Relaxed structures: Fd-3m MgCu2(100) on P63mc Ru7B3(10-10)

3 cells of MgCu2(100) on 2 of Ru7B3(10-10), with [011] along [0001]; the film is strained by +1.3% and −4.2% in the plane and +1.6% along its normal. The learned potential PET-MAD placed the film on the substrate, for up to three pairs of terminations. DFT then relaxed up to 6 Å on each side of the interface, with the rest of the substrate held and the rest of the film rigid, and the same atoms of each slab alone.

The interface (24 B, 42 Cu, 21 Mg and 56 Ru atoms), relaxed in r2SCAN+rVV10:
143
Lattice="4.6995 0 0 0 14.9073 0 0 0 38.4" pbc="T T F"
Ru 4.494 3.723 7.277
Ru 4.494 11.177 7.277
Ru 3.14 1.412 7.506
B 1.051 2.009 7.537
B 1.043 5.44 7.531
Ru 3.135 6.035 7.503
Ru 3.14 8.865 7.506
B 1.051 9.462 7.537
B 1.043 12.893 7.531
Ru 3.135 13.489 7.503
Ru 0.876 7.452 8.148
Ru 0.876 14.905 8.148
Ru 2.194 3.724 8.424
Ru 2.194 11.177 8.424
B 3.547 7.448 8.928
B 3.547 14.902 8.928
Ru 4.657 2.343 9.444
Ru 4.656 5.108 9.441
Ru 4.657 9.796 9.444
Ru 4.656 12.562 9.441
Ru 2.295 1.428 9.997
Ru 2.293 6.022 9.999
Ru 2.295 8.882 9.997
Ru 2.293 13.476 9.999
B 1.32 3.728 10.4
B 1.32 11.182 10.4
Ru 0.004 0 10.747
Ru 0.004 7.453 10.747
Ru 3.165 3.726 11.386
Ru 3.165 11.18 11.386
B 3.594 1.61 11.674
B 3.594 5.843 11.674
B 3.594 9.064 11.674
B 3.594 13.296 11.674
Ru 0.83 2.366 12.108
Ru 0.83 5.087 12.108
Ru 0.83 9.82 12.108
Ru 0.83 12.541 12.108
Ru 2.355 0 12.338
Ru 2.355 7.454 12.338
Ru 0.005 0 13.449
Ru 0.005 7.454 13.449
Ru 3.183 2.373 13.686
Ru 3.184 5.084 13.688
Ru 3.184 9.824 13.688
Ru 3.183 12.535 13.686
B 1.262 1.596 14.112
B 1.259 5.859 14.116
B 1.258 9.049 14.115
B 1.263 13.312 14.112
Ru 0.843 3.727 14.427
Ru 0.843 11.181 14.427
Ru 2.355 0.001 15.072
Ru 2.35 7.454 15.071
B 3.659 3.727 15.348
B 3.656 11.182 15.346
Ru 4.67 1.406 15.808
Ru 4.684 6.042 15.822
Ru 4.684 8.867 15.822
Ru 4.67 13.504 15.808
Ru 2.315 2.369 16.389
Ru 2.329 5.079 16.381
Ru 2.328 9.831 16.381
Ru 2.316 12.541 16.389
B 1.198 0.001 16.934
B 1.175 7.456 16.966
Ru 4.618 3.714 17.244
Ru 4.619 11.196 17.24
Ru 3.241 7.456 17.622
Ru 3.25 0.001 17.652
B 3.484 2.124 18.173
B 3.494 5.341 18.155
B 3.496 9.57 18.153
B 3.485 12.785 18.174
Ru 0.805 1.409 18.411
Ru 0.812 6.017 18.429
Ru 0.811 8.895 18.429
Ru 0.805 13.499 18.411
Ru 2.145 3.722 18.764
Ru 2.146 11.188 18.764
Cu 4.43 3.977 19.801
Cu 4.432 10.941 19.797
Cu 3.265 1.315 20.002
Cu 3.148 6.237 19.957
Cu 3.149 8.681 19.957
Cu 3.266 13.599 20.003
Mg 0.789 7.457 20.788
Mg 1.024 2.236 20.989
Mg 1.024 12.68 20.991
Cu 1.752 4.792 21.262
Cu 1.75 10.123 21.263
Cu 4.483 0.005 21.696
Cu 2.171 0.005 21.781
Cu 4.118 5.043 21.889
Cu 4.117 9.881 21.887
Mg 3.319 2.523 22.624
Mg 3.181 7.462 22.599
Mg 3.319 12.399 22.627
Cu 0.93 3.759 23.411
Cu 0.926 6.207 23.402
Cu 0.925 8.715 23.401
Cu 0.93 11.162 23.412
Cu 0.944 1.242 23.494
Cu 0.944 13.679 23.494
Mg 3.297 0.008 24.325
Mg 3.256 4.984 24.364
Mg 3.256 9.938 24.364
Cu 2.107 2.492 25.218
Cu 4.457 2.492 25.218
Cu 2.107 7.461 25.218
Cu 4.457 7.461 25.218
Cu 2.107 12.43 25.218
Cu 4.457 12.43 25.218
Mg 0.932 0.006 26.086
Mg 0.932 4.975 26.086
Mg 0.932 9.944 26.086
Cu 3.281 1.247 26.951
Cu 3.282 3.737 26.951
Cu 3.281 6.216 26.951
Cu 3.282 8.706 26.951
Cu 3.281 11.185 26.951
Cu 3.282 13.675 26.951
Mg 0.931 2.491 27.795
Mg 0.931 7.46 27.795
Mg 0.931 12.429 27.795
Cu 2.102 0.005 28.692
Cu 4.455 0.005 28.699
Cu 2.102 4.975 28.692
Cu 4.455 4.974 28.699
Cu 2.102 9.944 28.692
Cu 4.455 9.943 28.699
Mg 3.281 2.489 29.575
Mg 3.281 7.458 29.575
Mg 3.281 12.427 29.575
Cu 0.931 1.272 30.427
Cu 0.934 3.712 30.427
Cu 0.931 6.241 30.427
Cu 0.934 8.681 30.427
Cu 0.931 11.21 30.427
Cu 0.934 13.65 30.427
Mg 3.281 0.003 31.223
Mg 3.281 4.972 31.223
Mg 3.281 9.941 31.223

The strained slab of Fd-3m MgCu2(100) alone (42 Cu and 21 Mg atoms), relaxed in r2SCAN+rVV10:
63
Lattice="4.6995 0 0 0 14.9073 0 0 0 25.6" pbc="T T F"
Cu 3.315 1.3 7.221
Cu 3.315 3.695 7.221
Cu 3.315 6.269 7.221
Cu 3.315 8.664 7.221
Cu 3.315 11.238 7.221
Cu 3.315 13.633 7.221
Mg 0.966 2.497 7.818
Mg 0.966 7.466 7.818
Mg 0.966 12.435 7.818
Cu 2.133 0.013 8.854
Cu 4.498 0.013 8.854
Cu 2.133 4.982 8.854
Cu 4.498 4.982 8.854
Cu 2.133 9.951 8.854
Cu 4.498 9.951 8.854
Mg 3.316 2.497 9.722
Mg 3.316 7.466 9.722
Mg 3.316 12.435 9.722
Cu 0.966 1.257 10.592
Cu 0.966 3.737 10.591
Cu 0.966 6.226 10.592
Cu 0.966 8.706 10.591
Cu 0.966 11.195 10.592
Cu 0.966 13.675 10.591
Mg 3.316 0.013 11.443
Mg 3.316 4.982 11.443
Mg 3.316 9.951 11.443
Cu 2.141 2.498 12.354
Cu 4.491 2.498 12.354
Cu 2.141 7.467 12.354
Cu 4.491 7.467 12.354
Cu 2.141 12.436 12.354
Cu 4.491 12.436 12.354
Mg 0.966 0.012 13.222
Mg 0.966 4.981 13.222
Mg 0.966 9.95 13.222
Cu 3.316 1.252 14.086
Cu 3.316 3.742 14.086
Cu 3.316 6.221 14.086
Cu 3.316 8.711 14.086
Cu 3.316 11.191 14.086
Cu 3.316 13.68 14.086
Mg 0.965 2.496 14.931
Mg 0.965 7.465 14.931
Mg 0.965 12.434 14.931
Cu 2.136 0.011 15.828
Cu 4.489 0.01 15.834
Cu 2.136 4.98 15.828
Cu 4.489 4.979 15.834
Cu 2.136 9.949 15.828
Cu 4.489 9.948 15.834
Mg 3.315 2.495 16.711
Mg 3.315 7.464 16.711
Mg 3.315 12.433 16.711
Cu 0.966 1.277 17.562
Cu 0.968 3.718 17.562
Cu 0.966 6.246 17.562
Cu 0.968 8.687 17.562
Cu 0.966 11.215 17.562
Cu 0.968 13.656 17.562
Mg 3.316 0.009 18.358
Mg 3.316 4.978 18.358
Mg 3.316 9.947 18.358

The interface (24 B, 42 Cu, 21 Mg and 56 Ru atoms), relaxed in r2SCAN+rVV10:
143
Lattice="4.6995 0 0 0 14.9073 0 0 0 38.4" pbc="T T F"
Ru 1.922 3.712 6.909
Ru 1.922 11.166 6.909
Ru 4.336 3.729 7.633
Ru 4.336 11.182 7.633
Ru 3.083 1.491 8.042
B 1.013 2.025 8.048
B 1.014 5.42 8.047
Ru 3.076 5.961 8.04
Ru 3.083 8.945 8.042
B 1.013 9.479 8.048
B 1.014 12.874 8.047
Ru 3.076 13.415 8.04
Ru 0.832 -0.001 8.73
Ru 0.832 7.453 8.73
Ru 2.33 3.727 9.369
Ru 2.33 11.181 9.369
B 3.523 7.449 9.487
B 3.523 14.903 9.487
Ru 0.001 2.327 9.975
Ru 0.001 5.122 9.973
Ru 0.001 9.781 9.975
Ru 0.001 12.576 9.973
Ru 2.329 1.396 10.589
Ru 2.326 6.054 10.592
Ru 2.329 8.85 10.589
Ru 2.326 13.508 10.592
B 1.201 3.728 11.123
B 1.201 11.181 11.123
Ru 0.029 0 11.327
Ru 0.029 7.454 11.327
Ru 3.222 3.726 11.955
Ru 3.222 11.179 11.955
B 3.594 1.607 12.286
B 3.594 5.847 12.286
B 3.594 9.06 12.286
B 3.594 13.3 12.286
Ru 0.83 2.366 12.725
Ru 0.83 5.087 12.725
Ru 0.83 9.82 12.725
Ru 0.83 12.541 12.725
Ru 2.355 0 12.954
Ru 2.355 7.454 12.954
Ru 0.011 0 14.051
Ru 0.005 7.454 14.062
Ru 3.183 2.384 14.287
Ru 3.176 5.082 14.292
Ru 3.177 9.826 14.292
Ru 3.183 12.523 14.287
B 1.26 1.602 14.724
B 1.25 5.854 14.74
B 1.249 9.055 14.74
B 1.26 13.305 14.724
Ru 0.833 3.727 15.053
Ru 0.833 11.182 15.052
Ru 2.363 0 15.671
Ru 2.342 7.455 15.696
B 3.597 3.735 15.993
B 3.601 11.173 15.995
Ru 4.669 1.41 16.414
Ru 4.665 6.045 16.445
Ru 4.665 8.867 16.445
Ru 4.67 13.499 16.415
Ru 2.322 2.305 16.98
Ru 2.305 5.136 16.985
Ru 2.305 9.775 16.987
Ru 2.324 12.604 16.982
B 1.188 0.003 17.515
B 1.139 7.456 17.651
Ru 4.611 3.711 17.837
Ru 4.611 11.2 17.842
Ru 3.247 0.001 18.21
Ru 3.237 7.455 18.202
B 3.522 2.125 18.744
B 3.494 5.315 18.727
B 3.493 9.595 18.729
B 3.521 12.786 18.746
Ru 0.815 1.383 19.022
Ru 0.817 13.529 19.022
Ru 0.752 5.956 19.057
Ru 0.753 8.954 19.058
Cu 2.27 3.725 19.437
Cu 2.273 11.185 19.443
Cu 2.938 1.284 20.489
Cu 2.936 6.222 20.459
Cu 2.935 8.686 20.46
Cu 2.939 13.631 20.49
Mg 0.029 3.27 20.712
Mg 0.038 11.66 20.726
Mg 0.472 7.455 21.301
Cu 0.997 0.001 21.48
Cu 1.497 5.008 21.945
Cu 1.497 9.906 21.944
Cu 3.81 5.054 22.285
Cu 3.811 9.862 22.281
Cu 3.435 0.005 22.394
Mg 2.603 2.527 22.859
Mg 2.603 12.39 22.862
Mg 2.774 7.458 23.062
Cu 0.338 1.222 23.757
Cu 0.371 3.707 23.789
Cu 0.37 11.209 23.787
Cu 0.337 13.693 23.755
Cu 0.438 6.198 23.876
Cu 0.438 8.718 23.875
Mg 2.709 4.926 24.705
Mg 2.709 9.99 24.704
Mg 2.669 0.005 24.781
Cu 1.543 2.489 25.586
Cu 3.893 2.489 25.586
Cu 1.543 7.458 25.586
Cu 3.893 7.458 25.586
Cu 1.543 12.427 25.586
Cu 3.893 12.427 25.586
Mg 0.368 0.003 26.454
Mg 0.368 4.972 26.454
Mg 0.368 9.941 26.454
Cu 2.717 1.244 27.319
Cu 2.717 3.734 27.319
Cu 2.717 6.213 27.319
Cu 2.717 8.703 27.319
Cu 2.717 11.182 27.319
Cu 2.717 13.672 27.319
Mg 0.366 2.488 28.163
Mg 0.366 7.457 28.163
Mg 0.366 12.426 28.163
Cu 1.538 0.003 29.06
Cu 3.891 0.002 29.067
Cu 1.538 4.972 29.06
Cu 3.891 4.971 29.067
Cu 1.538 9.941 29.06
Cu 3.891 9.94 29.067
Mg 2.716 2.486 29.943
Mg 2.716 7.455 29.943
Mg 2.716 12.424 29.943
Cu 0.367 1.269 30.795
Cu 0.37 3.709 30.795
Cu 0.367 6.238 30.795
Cu 0.37 8.678 30.795
Cu 0.367 11.207 30.795
Cu 0.37 13.648 30.795
Mg 2.717 0 31.591
Mg 2.717 4.969 31.591
Mg 2.717 9.938 31.591

The interface (24 B, 42 Cu, 21 Mg and 56 Ru atoms), relaxed in r2SCAN+rVV10:
143
Lattice="4.6995 0 0 0 14.9073 0 0 0 38.4" pbc="T T F"
Ru 4.494 3.723 7.333
Ru 4.494 11.177 7.333
Ru 3.14 1.412 7.562
B 1.051 2.009 7.592
B 1.043 5.44 7.586
Ru 3.135 6.035 7.558
Ru 3.14 8.865 7.562
B 1.051 9.462 7.592
B 1.043 12.893 7.586
Ru 3.135 13.489 7.558
Ru 0.876 7.452 8.204
Ru 0.876 14.905 8.204
Ru 2.194 3.724 8.479
Ru 2.194 11.177 8.479
B 3.547 7.448 8.984
B 3.547 14.902 8.984
Ru 4.657 2.343 9.499
Ru 4.656 5.108 9.497
Ru 4.657 9.796 9.499
Ru 4.656 12.562 9.497
Ru 2.295 1.428 10.053
Ru 2.293 6.022 10.055
Ru 2.295 8.882 10.053
Ru 2.293 13.476 10.055
B 1.32 3.728 10.456
B 1.32 11.182 10.456
Ru 0.004 0 10.802
Ru 0.004 7.453 10.802
Ru 3.165 3.726 11.441
Ru 3.165 11.18 11.441
B 3.594 1.61 11.729
B 3.594 5.843 11.729
B 3.594 9.064 11.729
B 3.594 13.296 11.729
Ru 0.83 2.366 12.163
Ru 0.83 5.087 12.163
Ru 0.83 9.82 12.163
Ru 0.83 12.541 12.163
Ru 2.355 0 12.393
Ru 2.355 7.454 12.393
Ru 0.005 0 13.504
Ru 0.005 7.454 13.504
Ru 3.208 9.829 13.741
Ru 3.208 12.532 13.74
Ru 3.17 2.378 13.751
Ru 3.17 5.075 13.751
B 1.23 1.61 14.184
B 1.231 5.843 14.184
B 1.277 9.044 14.158
B 1.277 13.317 14.158
Ru 0.824 3.727 14.493
Ru 0.865 11.181 14.468
Ru 2.34 0.012 15.113
Ru 2.34 7.442 15.112
B 3.707 11.18 15.423
B 3.626 3.727 15.455
Ru 4.624 1.434 15.88
Ru 4.625 6.02 15.88
Ru 0.014 8.835 15.868
Ru 0.014 13.526 15.868
Ru 2.352 9.802 16.394
Ru 2.352 12.559 16.393
Ru 2.275 2.331 16.467
Ru 2.275 5.123 16.467
B 1.175 0.09 17.039
B 1.175 7.364 17.039
Ru 4.683 11.18 17.322
Ru 4.436 3.727 17.392
Ru 3.235 7.463 17.65
Ru 3.235 14.899 17.651
B 3.572 9.566 18.103
B 3.572 12.796 18.101
B 3.317 2.038 18.428
B 3.317 5.417 18.428
Ru 0.893 8.886 18.446
Ru 0.893 13.475 18.446
Ru 0.631 1.425 18.589
Ru 0.631 6.029 18.589
Ru 2.025 3.727 18.681
Ru 2.295 11.181 18.772
Mg 4.207 3.728 20.078
Mg 3.547 8.575 20.147
Mg 3.548 13.779 20.148
Cu 1.278 0.012 20.693
Cu 1.277 7.44 20.694
Cu 1.619 2.406 20.829
Cu 1.619 5.047 20.83
Cu 1.33 9.964 20.807
Cu 1.329 12.395 20.807
Mg 3.684 11.178 21.575
Mg 3.871 1.286 21.695
Mg 3.871 6.165 21.7
Cu 2.769 3.725 22.524
Cu 0.188 8.704 22.545
Cu 0.188 13.655 22.544
Cu 0.427 3.726 22.615
Cu 2.528 8.632 22.571
Cu 2.528 13.726 22.571
Mg 1.496 1.238 23.43
Mg 1.496 6.213 23.432
Mg 1.367 11.179 23.402
Cu 3.838 2.478 24.315
Cu 3.838 4.972 24.316
Cu 3.805 7.454 24.325
Cu 3.744 9.941 24.298
Cu 3.745 12.417 24.298
Cu 3.805 14.904 24.325
Mg 1.484 3.725 25.16
Mg 1.434 8.7 25.15
Mg 1.434 13.659 25.15
Cu 0.275 1.241 26.068
Cu 2.625 1.241 26.068
Cu 0.275 6.21 26.068
Cu 2.625 6.21 26.068
Cu 0.275 11.179 26.068
Cu 2.625 11.179 26.068
Mg 3.799 3.722 26.934
Mg 3.799 8.691 26.934
Mg 3.799 13.661 26.934
Cu 1.449 0 27.806
Cu 1.449 2.481 27.807
Cu 1.449 4.969 27.806
Cu 1.449 7.45 27.807
Cu 1.449 9.938 27.806
Cu 1.449 12.419 27.807
Mg 3.798 1.238 28.648
Mg 3.798 6.207 28.648
Mg 3.798 11.176 28.648
Cu 0.274 3.726 29.534
Cu 2.62 3.724 29.537
Cu 0.274 8.695 29.534
Cu 2.62 8.694 29.537
Cu 0.274 13.664 29.534
Cu 2.62 13.663 29.537
Mg 1.446 1.241 30.495
Mg 1.446 6.21 30.495
Mg 1.446 11.18 30.495
Cu 3.797 0.048 31.172
Cu 3.799 2.435 31.172
Cu 3.797 5.018 31.172
Cu 3.799 7.404 31.172
Cu 3.797 9.987 31.172
Cu 3.799 12.374 31.172

The strained slab of Fd-3m MgCu2(100) alone (42 Cu and 21 Mg atoms), relaxed in r2SCAN+rVV10:
63
Lattice="4.6995 0 0 0 14.9073 0 0 0 25.6" pbc="T T F"
Mg 3.821 3.725 7.221
Mg 3.821 8.694 7.221
Mg 3.821 13.663 7.221
Cu 1.471 0.031 8.022
Cu 1.471 2.452 8.022
Cu 1.471 5.001 8.023
Cu 1.471 7.421 8.023
Cu 1.471 9.969 8.023
Cu 1.472 12.39 8.023
Mg 3.821 1.24 8.856
Mg 3.82 6.21 8.857
Mg 3.821 11.179 8.856
Cu 0.296 3.726 9.749
Cu 2.65 3.725 9.746
Cu 0.293 8.694 9.747
Cu 2.646 8.696 9.748
Cu 0.293 13.664 9.747
Cu 2.647 13.665 9.748
Mg 1.471 1.241 10.647
Mg 1.47 6.211 10.647
Mg 1.471 11.179 10.647
Cu 3.821 0.001 11.501
Cu 3.821 2.483 11.5
Cu 3.82 4.97 11.501
Cu 3.82 7.452 11.501
Cu 3.82 9.939 11.501
Cu 3.82 12.421 11.5
Mg 1.471 3.726 12.357
Mg 1.471 8.695 12.358
Mg 1.471 13.664 12.357
Cu 0.296 1.243 13.256
Cu 2.646 1.243 13.256
Cu 0.296 6.212 13.256
Cu 2.646 6.212 13.256
Cu 0.296 11.181 13.256
Cu 2.646 11.181 13.256
Mg 3.82 3.724 14.123
Mg 3.82 8.693 14.123
Mg 3.82 13.662 14.123
Cu 1.47 0.002 14.995
Cu 1.47 2.482 14.995
Cu 1.47 4.971 14.995
Cu 1.47 7.452 14.995
Cu 1.47 9.94 14.995
Cu 1.47 12.421 14.995
Mg 3.819 1.24 15.836
Mg 3.819 6.209 15.836
Mg 3.819 11.178 15.836
Cu 0.295 3.727 16.722
Cu 2.641 3.726 16.725
Cu 0.295 8.696 16.722
Cu 2.641 8.695 16.725
Cu 0.295 13.665 16.722
Cu 2.641 13.664 16.725
Mg 1.467 1.243 17.684
Mg 1.467 6.212 17.684
Mg 1.467 11.181 17.684
Cu 3.818 0.05 18.36
Cu 3.82 2.437 18.36
Cu 3.818 5.019 18.36
Cu 3.82 7.406 18.36
Cu 3.818 9.988 18.36
Cu 3.82 12.375 18.36
